Relaxed structures from a DFT study of Si2Cl6 adsorbed on Si(111), with one CH3 on each top Si atom

They can include metastable forms and reference structures, such as a clean host or a free molecule. Learned potentials proposed many of the starting structures, and made any amorphous part.

A slab (C9Cl6H36Si56), relaxed in r2SCAN+rVV10 with the first 27 atoms held:
107
Lattice="11.531 0 0 -5.7655 9.9862 0 0 0 32" pbc="T T F"
H 1.919 1.111 5
H 5.762 1.111 5
H 9.606 1.111 5
H -0.003 4.44 5
H 3.841 4.44 5
H 7.684 4.44 5
H -1.925 7.769 5
H 1.919 7.769 5
H 5.762 7.769 5
Si 1.922 1.11 6.495
Si 5.766 1.11 6.495
Si 9.609 1.11 6.495
Si 0 4.438 6.495
Si 3.844 4.438 6.495
Si 7.687 4.438 6.495
Si -1.922 7.767 6.495
Si 1.922 7.767 6.495
Si 5.766 7.767 6.495
Si 0 0 7.28
Si 3.844 0 7.28
Si 7.687 0 7.28
Si -1.922 3.329 7.28
Si 1.922 3.329 7.28
Si 5.766 3.329 7.28
Si -3.844 6.657 7.28
Si 0 6.657 7.28
Si 3.844 6.657 7.28
Si -0.001 0.001 9.628
Si 3.843 0.001 9.628
Si 7.686 0.001 9.629
Si 1.921 3.329 9.629
Si 5.764 3.328 9.629
Si 9.608 3.328 9.629
Si -3.844 6.658 9.628
Si -0.001 6.659 9.629
Si 3.843 6.658 9.628
Si 0 2.219 10.415
Si 3.842 2.219 10.416
Si 7.686 2.219 10.417
Si -1.923 5.547 10.412
Si 1.921 5.549 10.412
Si 5.766 5.547 10.411
Si -3.844 8.878 10.413
Si 0 8.877 10.415
Si 3.843 8.877 10.414
Si -0.002 2.218 12.766
Si 3.841 2.218 12.767
Si 7.685 2.216 12.769
Si -1.925 5.545 12.761
Si 5.766 5.544 12.759
Si 1.919 5.551 12.76
Si -3.846 8.876 12.762
Si -0.002 8.877 12.765
Si 3.841 8.876 12.763
Si -0.001 4.44 13.549
Si 3.842 4.441 13.547
Si -1.924 7.764 13.55
Si 5.764 7.762 13.546
Si 1.919 1.108 13.56
Si 5.762 1.108 13.562
Si 9.609 1.108 13.558
Si 7.687 4.436 13.557
Si 1.92 7.768 13.556
C 1.914 1.109 15.468
C 5.757 1.111 15.469
C 9.614 1.109 15.464
C 0.012 4.443 15.454
C 3.856 4.444 15.451
C 7.695 4.443 15.463
C -1.917 7.775 15.455
C 1.924 7.77 15.463
C 5.773 7.771 15.45
H 0.638 3.635 15.835
H 4.481 3.634 15.83
H 0.404 5.385 15.843
H 4.252 5.385 15.84
H 8.101 5.38 15.848
H 6.377 6.952 15.846
H -1.5 8.711 15.828
H 6.191 8.707 15.824
H 2.519 0.29 15.863
H 6.356 0.288 15.865
H 10.223 0.292 15.856
H 0.899 0.996 15.854
H 4.743 1.004 15.859
H 8.603 0.994 15.86
H 2.32 2.046 15.857
H 6.169 2.043 15.86
H 10.022 2.044 15.852
H 8.306 3.627 15.853
H -0.995 4.305 15.854
H 2.851 4.309 15.855
H 6.685 4.326 15.86
H 2.53 6.95 15.853
H -1.314 6.956 15.851
H -2.928 7.675 15.856
H 0.913 7.658 15.857
H 4.763 7.67 15.851
H 2.334 8.705 15.851
Cl -0.027 2.706 18.627
Cl 3.714 2.774 18.601
Cl -1.974 9.446 18.685
Cl 5.816 9.376 18.654
Si 0.703 1.071 19.595
Si 3.059 1.125 19.596
Cl 0.017 1.068 21.51
Cl 3.74 1.192 21.511

A slab (C9Cl6H36Si56), relaxed in r2SCAN+rVV10 with the first 27 atoms held:
107
Lattice="11.531 0 0 -5.7655 9.9862 0 0 0 32" pbc="T T F"
H 1.919 1.111 5
H 5.762 1.111 5
H 9.606 1.111 5
H -0.003 4.44 5
H 3.841 4.44 5
H 7.684 4.44 5
H -1.925 7.769 5
H 1.919 7.769 5
H 5.762 7.769 5
Si 1.922 1.11 6.495
Si 5.766 1.11 6.495
Si 9.609 1.11 6.495
Si 0 4.438 6.495
Si 3.844 4.438 6.495
Si 7.687 4.438 6.495
Si -1.922 7.767 6.495
Si 1.922 7.767 6.495
Si 5.766 7.767 6.495
Si 0 0 7.28
Si 3.844 0 7.28
Si 7.687 0 7.28
Si -1.922 3.329 7.28
Si 1.922 3.329 7.28
Si 5.766 3.329 7.28
Si -3.844 6.657 7.28
Si 0 6.657 7.28
Si 3.844 6.657 7.28
Si -0.001 0.001 9.629
Si 3.843 0.002 9.628
Si 7.686 0 9.629
Si -1.923 3.329 9.629
Si 1.921 3.329 9.629
Si 5.766 3.329 9.629
Si -3.844 6.658 9.629
Si -0.001 6.658 9.629
Si 3.843 6.658 9.629
Si -0.001 2.22 10.415
Si 3.845 2.22 10.415
Si 7.688 2.218 10.415
Si -1.922 5.548 10.415
Si 1.922 5.548 10.414
Si 5.765 5.547 10.413
Si -3.843 8.877 10.412
Si -0.002 8.877 10.415
Si 3.843 8.877 10.412
Si -0.002 2.22 12.765
Si 3.845 2.222 12.765
Si 7.688 2.216 12.766
Si -1.921 5.549 12.766
Si 1.922 5.547 12.764
Si 5.766 5.546 12.762
Si -3.844 8.878 12.761
Si -0.003 8.877 12.765
Si 3.842 8.876 12.761
Si 1.923 1.112 13.549
Si 1.92 7.767 13.55
Si 5.766 7.766 13.547
Si 5.766 1.109 13.558
Si 9.61 1.106 13.559
Si 0 4.438 13.557
Si 3.845 4.44 13.56
Si 7.69 4.437 13.552
Si -1.924 7.768 13.559
C 5.766 7.768 15.45
C 1.931 1.106 15.454
C 5.768 1.108 15.465
C 9.613 1.105 15.466
C 0.002 4.439 15.463
C 3.847 4.446 15.466
C 7.683 4.433 15.457
C -1.927 7.768 15.466
C 1.923 7.765 15.455
H 2.553 0.293 15.83
H 6.668 4.303 15.836
H 2.526 6.941 15.84
H 6.395 6.968 15.845
H 4.757 7.624 15.841
H 0.911 7.654 15.85
H 2.338 8.696 15.845
H 6.144 8.714 15.839
H 6.376 0.289 15.853
H 10.217 0.283 15.858
H 0.923 0.971 15.851
H 4.756 0.992 15.857
H 8.6 0.992 15.857
H 2.326 2.044 15.85
H 6.174 2.043 15.855
H 10.022 2.038 15.857
H 0.608 3.619 15.854
H 4.454 3.63 15.861
H 8.297 3.621 15.851
H -1.011 4.323 15.854
H 2.835 4.331 15.86
H 0.408 5.373 15.854
H 4.253 5.382 15.854
H 8.071 5.373 15.855
H -1.324 6.946 15.858
H -2.94 7.656 15.856
H -1.517 8.7 15.859
Cl -4.128 9.37 18.55
Cl 6.097 5.452 18.582
Cl 3.589 7.638 18.648
Si 5.143 6.857 19.703
Si -4.885 8.549 20.251
Cl 5.674 9.98 21.32
Cl 4.44 6.007 21.412
Cl -3.372 7.767 21.362

A slab (C9Cl6H36Si56), relaxed in r2SCAN+rVV10 with the first 27 atoms held:
107
Lattice="11.531 0 0 -5.7655 9.9862 0 0 0 32" pbc="T T F"
H 1.919 1.111 5
H 5.762 1.111 5
H 9.606 1.111 5
H -0.003 4.44 5
H 3.841 4.44 5
H 7.684 4.44 5
H -1.925 7.769 5
H 1.919 7.769 5
H 5.762 7.769 5
Si 1.922 1.11 6.495
Si 5.766 1.11 6.495
Si 9.609 1.11 6.495
Si 0 4.438 6.495
Si 3.844 4.438 6.495
Si 7.687 4.438 6.495
Si -1.922 7.767 6.495
Si 1.922 7.767 6.495
Si 5.766 7.767 6.495
Si 0 0 7.28
Si 3.844 0 7.28
Si 7.687 0 7.28
Si -1.922 3.329 7.28
Si 1.922 3.329 7.28
Si 5.766 3.329 7.28
Si -3.844 6.657 7.28
Si 0 6.657 7.28
Si 3.844 6.657 7.28
Si 0.001 0.001 9.629
Si 3.843 0.001 9.628
Si 7.687 0 9.628
Si -1.921 3.329 9.629
Si 1.922 3.329 9.629
Si 5.766 3.329 9.629
Si -3.843 6.658 9.629
Si 0.001 6.658 9.628
Si 3.844 6.658 9.628
Si 0.001 2.219 10.416
Si 3.844 2.219 10.415
Si 7.689 2.218 10.414
Si -1.92 5.549 10.414
Si 1.923 5.547 10.413
Si 5.766 5.548 10.413
Si -3.843 8.877 10.415
Si -0.001 8.878 10.413
Si 3.845 8.877 10.413
Si 0.002 2.221 12.768
Si 3.845 2.22 12.766
Si 7.69 2.217 12.764
Si -1.918 5.55 12.764
Si 1.924 5.549 12.762
Si 5.768 5.547 12.762
Si -3.842 8.877 12.766
Si -0.001 8.879 12.763
Si 3.847 8.877 12.762
Si 7.692 4.436 13.546
Si 1.922 7.769 13.546
Si 1.924 1.11 13.558
Si 5.767 1.11 13.558
Si 9.613 1.109 13.556
Si 0.004 4.44 13.558
Si 3.846 4.439 13.553
Si -1.92 7.768 13.558
Si 5.768 7.766 13.554
C 1.919 7.762 15.449
C 1.925 1.111 15.465
C 5.77 1.11 15.464
C 9.608 1.1 15.463
C 0.01 4.441 15.465
C 3.85 4.442 15.459
C 7.692 4.447 15.451
C -1.92 7.768 15.465
C 5.763 7.767 15.46
H 8.998 0.28 15.844
H 1.026 4.329 15.849
H 4.862 4.315 15.847
H 8.701 4.317 15.847
H 3.458 5.383 15.849
H 7.306 5.397 15.823
H 1.293 6.956 15.834
H 2.926 7.618 15.842
H 1.536 8.703 15.849
H 5.364 8.706 15.847
H 1.32 0.29 15.856
H 5.164 0.291 15.855
H 2.937 0.997 15.855
H 6.783 0.995 15.854
H 10.619 0.979 15.856
H 1.517 2.045 15.855
H 5.364 2.045 15.855
H 9.202 2.033 15.859
H -0.592 3.62 15.859
H 3.235 3.632 15.856
H 7.066 3.647 15.851
H -0.397 5.375 15.858
H -2.524 6.949 15.857
H 5.146 6.956 15.852
H 6.772 7.642 15.857
H -0.907 7.656 15.856
H -2.329 8.703 15.854
Cl 6.191 5.388 18.519
Cl 3.74 8.762 18.59
Cl 2.084 5.869 18.656
Si 3.303 7.117 19.705
Si 5.276 5.997 20.232
Cl 6.508 7.255 21.251
Cl 4.84 4.378 21.382
Cl 2.376 7.69 21.422

A slab (C9Cl6H36Si56), relaxed in r2SCAN+rVV10 with the first 27 atoms held:
107
Lattice="11.531 0 0 -5.7655 9.9862 0 0 0 32" pbc="T T F"
H 1.919 1.111 5
H 5.762 1.111 5
H 9.606 1.111 5
H -0.003 4.44 5
H 3.841 4.44 5
H 7.684 4.44 5
H -1.925 7.769 5
H 1.919 7.769 5
H 5.762 7.769 5
Si 1.922 1.11 6.495
Si 5.766 1.11 6.495
Si 9.609 1.11 6.495
Si 0 4.438 6.495
Si 3.844 4.438 6.495
Si 7.687 4.438 6.495
Si -1.922 7.767 6.495
Si 1.922 7.767 6.495
Si 5.766 7.767 6.495
Si 0 0 7.28
Si 3.844 0 7.28
Si 7.687 0 7.28
Si -1.922 3.329 7.28
Si 1.922 3.329 7.28
Si 5.766 3.329 7.28
Si -3.844 6.657 7.28
Si 0 6.657 7.28
Si 3.844 6.657 7.28
Si 0 0.002 9.629
Si 3.842 0.002 9.629
Si 7.687 0.001 9.629
Si -1.922 3.33 9.629
Si 1.921 3.33 9.629
Si 5.765 3.33 9.629
Si -3.844 6.659 9.629
Si 0 6.66 9.628
Si 3.843 6.659 9.629
Si 0 2.221 10.415
Si 3.844 2.22 10.414
Si 7.687 2.22 10.414
Si -1.921 5.55 10.414
Si 1.922 5.549 10.412
Si 5.765 5.549 10.414
Si -3.844 8.877 10.416
Si -0.001 8.879 10.414
Si 3.845 8.878 10.413
Si 0 2.22 12.765
Si 3.843 2.221 12.764
Si 7.688 2.22 12.764
Si 5.766 5.549 12.763
Si -1.919 5.55 12.764
Si 1.921 5.55 12.761
Si -3.845 8.876 12.767
Si -0.003 8.882 12.763
Si 3.846 8.879 12.763
Si 7.691 4.44 13.55
Si 1.921 7.772 13.545
Si 1.922 1.109 13.554
Si 5.766 1.114 13.557
Si 9.61 1.111 13.556
Si 0.002 4.439 13.555
Si 3.843 4.441 13.552
Si -1.921 7.768 13.558
Si 5.765 7.766 13.559
C 1.932 7.769 15.449
C 1.924 1.12 15.46
C 5.762 1.115 15.464
C 9.612 1.112 15.463
C 0.004 4.447 15.462
C 3.845 4.442 15.457
C 7.684 4.438 15.454
C -1.918 7.771 15.465
C 5.767 7.763 15.467
H 4.749 0.995 15.85
H 2.321 2.064 15.839
H 4.459 3.628 15.848
H 6.668 4.313 15.833
H 0.403 5.389 15.843
H 2.559 6.959 15.824
H 0.925 7.63 15.849
H 2.325 8.707 15.845
H 2.542 0.312 15.857
H 6.371 0.299 15.858
H 10.215 0.291 15.854
H 0.914 0.997 15.856
H 8.599 1.001 15.855
H 10.022 2.046 15.852
H 6.16 2.052 15.858
H 0.62 3.639 15.86
H 8.292 3.623 15.851
H -1.006 4.327 15.856
H 2.835 4.316 15.853
H 4.244 5.379 15.85
H 8.078 5.376 15.851
H 6.37 6.939 15.854
H -1.314 6.95 15.856
H -2.93 7.659 15.857
H 4.756 7.652 15.861
H -1.508 8.705 15.853
H 6.18 8.695 15.858
Cl 1.928 6.006 18.513
Cl 3.624 2.234 18.587
Cl 5.871 4.689 18.651
Si 4.409 3.743 19.703
Si 2.73 5.267 20.23
Cl 1.284 4.331 21.311
Cl 3.53 6.789 21.316
Cl 5.194 2.986 21.419
